Relaxed structures: Ir(111) on Nb2O5(100) (B-type pentoxide structure)

The metal film is strained to fit the substrate, and the learned potential PET-MAD placed it. DFT then relaxed the substrate's upper half and the film's two nearest planes, with the rest of the film rigid.

The substrate's slab alone (24 Nb and 60 O atoms), relaxed in r2SCAN+rVV10:
84
Lattice="4.8681 5.5486 0 -9.7362 5.5486 0 0 0 31.0751" pbc="T T F"
O 0.163 0.683 5.501
O -5.029 3.457 5.5
O -0.161 3.456 5.5
O -4.705 6.231 5.501
O 0.163 6.231 5.501
O -5.029 9.005 5.5
Nb -1.082 1.837 6.291
O -2.546 3.198 6.31
O 2.322 3.198 6.31
Nb -3.788 4.612 6.29
Nb 1.08 4.612 6.29
O -7.188 5.971 6.311
O -2.32 5.971 6.311
O 2.548 5.971 6.311
Nb -5.95 7.386 6.291
Nb -1.082 7.386 6.291
O -2.546 8.746 6.31
Nb -3.788 10.16 6.29
O -0.503 1.952 8.089
O -4.365 4.726 8.088
O 0.503 4.726 8.088
O -5.371 7.501 8.089
O -0.503 7.501 8.089
O -4.365 10.275 8.088
O -2.157 3.862 9.42
O 2.711 3.862 9.42
O -7.579 6.636 9.42
O -2.711 6.636 9.42
O 2.157 6.636 9.42
O -2.157 9.411 9.42
Nb -1.182 2.398 9.815
Nb -8.554 5.172 9.814
Nb -3.686 5.172 9.814
Nb 1.182 5.172 9.814
Nb -6.05 7.947 9.815
Nb -1.182 7.947 9.815
O -0.35 0.518 10.629
O -4.518 3.292 10.629
O 0.35 3.292 10.629
O -5.218 6.066 10.629
O -0.35 6.066 10.629
O -4.518 8.841 10.629
O -2.087 2.232 11.717
O -7.649 5.01 11.717
O -2.78 5.009 11.716
O 2.087 5.006 11.72
O -6.955 7.784 11.72
O -2.085 7.782 11.715
Nb -3.616 3.131 12.531
Nb 1.25 3.129 12.534
Nb -6.12 5.906 12.536
Nb -1.252 5.905 12.533
Nb 3.617 5.903 12.534
Nb -3.614 8.679 12.53
O 0.272 1.666 12.927
O -5.14 4.443 12.928
O -0.274 4.442 12.927
O -4.589 7.216 12.926
O 0.276 7.216 12.927
O -5.143 9.988 12.928
O -2.921 3.582 14.249
O -2.91 9.127 14.244
O 1.913 3.559 14.27
O 2.929 6.342 14.261
O -6.796 6.355 14.26
O -1.933 6.351 14.257
Nb -3.502 3.697 16.048
O -4.75 5.097 16.038
O 0.121 5.097 16.046
O -4.947 7.868 16
O -0.094 7.87 16.008
Nb -3.498 9.248 16.039
O -4.745 10.643 15.997
Nb -1.374 0.886 16.064
O -0.089 2.305 16.075
Nb 1.327 3.664 16.066
Nb -6.2 6.475 16.056
Nb -1.345 6.474 16.053
O -2.587 2.078 16.839
O -7.13 4.85 16.839
O -2.262 4.845 16.84
O 2.602 4.847 16.839
O -2.576 7.622 16.849
O -7.42 7.63 16.868

The substrate's slab alone (24 Nb and 60 O atoms), relaxed in r2SCAN+rVV10:
84
Lattice="4.8681 5.5486 0 -9.7362 5.5486 0 0 0 31.0751" pbc="T T F"
O 0.163 0.683 5.501
O -5.029 3.457 5.5
O -0.161 3.456 5.5
O -4.705 6.231 5.501
O 0.163 6.231 5.501
O -5.029 9.005 5.5
Nb -1.082 1.837 6.291
O -2.546 3.198 6.31
O 2.322 3.198 6.31
Nb -3.788 4.612 6.29
Nb 1.08 4.612 6.29
O -7.188 5.971 6.311
O -2.32 5.971 6.311
O 2.548 5.971 6.311
Nb -5.95 7.386 6.291
Nb -1.082 7.386 6.291
O -2.546 8.746 6.31
Nb -3.788 10.16 6.29
O -0.503 1.952 8.089
O -4.365 4.726 8.088
O 0.503 4.726 8.088
O -5.371 7.501 8.089
O -0.503 7.501 8.089
O -4.365 10.275 8.088
O -2.157 3.862 9.42
O 2.711 3.862 9.42
O -7.579 6.636 9.42
O -2.711 6.636 9.42
O 2.157 6.636 9.42
O -2.157 9.411 9.42
Nb -1.182 2.398 9.815
Nb -8.554 5.172 9.814
Nb -3.686 5.172 9.814
Nb 1.182 5.172 9.814
Nb -6.05 7.947 9.815
Nb -1.182 7.947 9.815
O -0.35 0.518 10.629
O -4.518 3.292 10.629
O 0.35 3.292 10.629
O -5.218 6.066 10.629
O -0.35 6.066 10.629
O -4.518 8.841 10.629
O -2.084 2.234 11.718
O -7.652 5.008 11.718
O -2.784 5.008 11.718
O 2.084 5.008 11.718
O -6.952 7.783 11.718
O -2.084 7.783 11.718
Nb -3.616 3.128 12.534
Nb 1.252 3.127 12.534
Nb -6.12 5.901 12.532
Nb -1.251 5.901 12.532
Nb 3.617 5.901 12.532
Nb -3.616 8.676 12.534
O 0.278 1.663 12.927
O -5.146 4.437 12.927
O -0.277 4.437 12.927
O -4.59 7.211 12.927
O 0.278 7.211 12.927
O -5.146 9.985 12.927
O -2.937 3.573 14.26
O 1.931 3.573 14.26
O -6.801 6.347 14.257
O -1.932 6.347 14.257
O 2.936 6.347 14.257
O -2.937 9.122 14.26
O -0.123 2.329 16.036
O -4.764 5.1 16.039
O 0.104 5.1 16.039
O -4.991 7.878 16.036
O -0.123 7.878 16.036
O -4.764 10.649 16.039
Nb -1.352 0.912 16.055
Nb -3.515 3.685 16.059
Nb 1.353 3.685 16.059
Nb -6.22 6.461 16.055
Nb -1.352 6.461 16.055
Nb -3.515 9.234 16.059
O -2.605 2.067 16.845
O -7.15 4.843 16.85
O -2.282 4.843 16.85
O 2.586 4.843 16.85
O -7.473 7.615 16.845
O -2.605 7.615 16.845

The strained film alone (52 Ir atoms), relaxed in r2SCAN+rVV10:
52
Lattice="4.8681 5.5486 0 -9.7362 5.5486 0 0 0 31.0751" pbc="T T F"
Ir -0.451 0.895 19.19
Ir -1.948 3.029 19.19
Ir 0.673 3.456 19.19
Ir 3.294 3.882 19.19
Ir -6.068 4.736 19.19
Ir -3.446 5.163 19.19
Ir -0.825 5.59 19.19
Ir 1.796 6.016 19.19
Ir -7.566 6.87 19.19
Ir -4.944 7.297 19.19
Ir -2.323 7.724 19.19
Ir 0.298 8.15 19.19
Ir -3.821 9.858 19.19
Ir -1.864 1.47 21.376
Ir 0.758 1.897 21.376
Ir -3.362 3.605 21.376
Ir -0.74 4.031 21.376
Ir 1.881 4.458 21.376
Ir -7.481 5.312 21.376
Ir -4.859 5.739 21.376
Ir -2.238 6.165 21.376
Ir 0.383 6.592 21.376
Ir -6.357 7.873 21.376
Ir -3.736 8.3 21.376
Ir -1.115 8.726 21.376
Ir -5.234 10.434 21.376
Ir -3.271 2.043 23.56
Ir -0.649 2.47 23.56
Ir 1.972 2.897 23.56
Ir -4.769 4.178 23.56
Ir -2.147 4.604 23.56
Ir 0.474 5.031 23.56
Ir 3.095 5.458 23.56
Ir -8.888 5.885 23.56
Ir -6.266 6.312 23.56
Ir -3.645 6.738 23.56
Ir -1.024 7.165 23.56
Ir -5.143 8.873 23.56
Ir -2.522 9.299 23.56
Ir -0.524 0.905 25.773
Ir -2.022 3.039 25.773
Ir 0.599 3.466 25.773
Ir 3.22 3.893 25.773
Ir -6.142 4.747 25.773
Ir -3.52 5.173 25.773
Ir -0.899 5.6 25.773
Ir 1.722 6.027 25.773
Ir -7.639 6.881 25.773
Ir -5.018 7.308 25.773
Ir -2.397 7.734 25.773
Ir 0.224 8.161 25.773
Ir -3.895 9.868 25.773
